Relaxed surfaces of Te5Bi3Ag (P3m1)

Miller indices refer to the conventional cell with roughly a = 4.4 Å, c = 17.5 Å. A slab's termination, or an adsorbate's site, needn't be the most stable one. Unless it was free, the lattice is the bulk crystal's, which may come from another functional.

A (0001) slab (1 Ag, 3 Bi and 5 Te atoms), relaxed in r2SCAN+rVV10 with the first 3 atoms held:
9
Lattice="4.4055 0 0 -2.2028 3.8153 0 0 0 28.9192" pbc="T T F"
Ag 0 0 12.236
Te 0 2.544 14.139
Bi 2.203 1.272 15.93
Te 0 0 7.259
Bi 0 2.544 8.937
Te 2.203 1.272 11.015
Te 0 0 17.939
Bi 0 2.544 19.976
Te 2.203 1.272 21.681

A (11-20) slab (5 Ag, 15 Bi and 25 Te atoms), relaxed in r2SCAN+rVV10 with the first 9 atoms held:
45
Lattice="7.6306 0 0 0 17.2769 0 0 0 23.271" pbc="T T F"
Bi 6.359 1.672 11.636
Te 1.272 3.683 11.636
Ag 3.815 4.975 11.636
Te 6.359 6.878 11.636
Bi 1.272 8.668 11.636
Te 3.815 10.63 11.636
Bi 6.359 12.731 11.636
Te 1.272 14.428 11.636
Te 3.815 17.246 11.636
Te 1.765 3.769 7.044
Te 3.735 10.522 7.233
Te 1.369 14.218 7.162
Te 6.258 6.781 7.3
Te 3.961 17.251 7.254
Bi 6.237 1.709 7.409
Ag 3.952 5.29 7.422
Bi 1.42 8.767 7.364
Bi 6.573 12.795 7.367
Ag 0.165 4.9 9.051
Te 0.099 0.062 9.247
Te 7.565 10.606 9.2
Bi 2.595 1.782 9.275
Bi 5.047 8.523 9.306
Bi 2.654 12.679 9.396
Te 5.27 3.606 9.529
Te 2.394 6.871 9.512
Te 5.139 14.453 9.473
Te 5.27 3.606 13.742
Te 2.394 6.871 13.76
Te 5.139 14.453 13.798
Bi 2.654 12.679 13.875
Te 0.099 0.062 14.024
Bi 2.595 1.782 13.996
Bi 5.047 8.523 13.966
Te 7.565 10.606 14.071
Ag 0.165 4.9 14.221
Ag 3.952 5.29 15.849
Bi 6.237 1.709 15.863
Bi 1.42 8.767 15.907
Bi 6.573 12.795 15.904
Te 6.258 6.781 15.971
Te 3.735 10.522 16.038
Te 3.961 17.251 16.017
Te 1.369 14.218 16.109
Te 1.765 3.769 16.227

A (01-13) slab (4 Ag, 12 Bi and 20 Te atoms), relaxed in r2SCAN+rVV10 with the first 18 atoms held:
36
Lattice="4.4055 0 0 -2.2028 20.7244 0 0 0 24.4982" pbc="T T F"
Te 2.203 2.081 10.411
Bi 0 4.203 10.53
Te 2.203 6.582 10.48
Ag 0 8.362 10.826
Te 2.203 10.651 10.836
Bi 0 17.637 10.784
Bi 0 12.846 10.907
Te 2.203 15.183 10.884
Te 2.203 19.754 10.907
Te 0 4.188 13.591
Bi 2.203 6.31 13.711
Te 0 8.689 13.661
Ag 2.203 10.469 14.007
Te 0 12.758 14.016
Bi 2.203 19.744 13.964
Te 2.203 1.137 14.087
Bi 2.203 14.953 14.088
Te 0 17.29 14.064
Te -0.014 4.349 7.306
Bi 2.196 1.839 7.498
Te 2.196 20.519 7.454
Te 0.004 13.052 7.747
Ag 2.186 5.934 7.768
Te 0.014 8.5 7.793
Bi 2.213 10.524 7.839
Te 0.001 17.534 7.837
Bi 2.204 15.315 7.915
Bi 0 8.538 16.652
Te 2.203 6.415 16.769
Te 2.203 10.911 16.88
Ag 0 12.714 16.988
Te 2.202 14.817 17.047
Bi 0 17.244 17.043
Bi 2.203 1.31 17.091
Te 2.203 19.334 17.259
Te 0 3.216 17.399

A (01-12) slab (3 Ag, 9 Bi and 15 Te atoms), relaxed in r2SCAN+rVV10 with the first 11 atoms held:
27
Lattice="4.4055 0 0 0 18.8869 0 0 0 24.5356" pbc="T T F"
Ag 2.203 6.092 10.326
Te 0 8.347 10.72
Bi 2.203 10.499 11.16
Te 0 12.807 11.531
Bi 2.203 15.242 11.845
Te 2.203 1.513 12.348
Te 0 17.309 12.323
Bi 0 3.585 12.823
Te 2.203 5.938 13.174
Ag 0 7.634 13.816
Te 2.203 9.888 14.21
Te 2.203 6.786 7.446
Bi 0 8.738 7.766
Te 2.203 11.262 8.192
Bi 0 13.544 8.531
Te 2.203 15.664 8.875
Te 0 18.814 8.879
Bi 2.203 1.854 9.433
Te 0 4.347 9.856
Bi 0 12.167 14.587
Te 2.203 14.243 14.952
Bi 0 16.895 15.285
Te 0 2.777 15.837
Te 2.203 18.724 15.928
Ag 2.203 7.936 16.039
Bi 2.203 4.862 16.109
Te 0 6.985 17.325
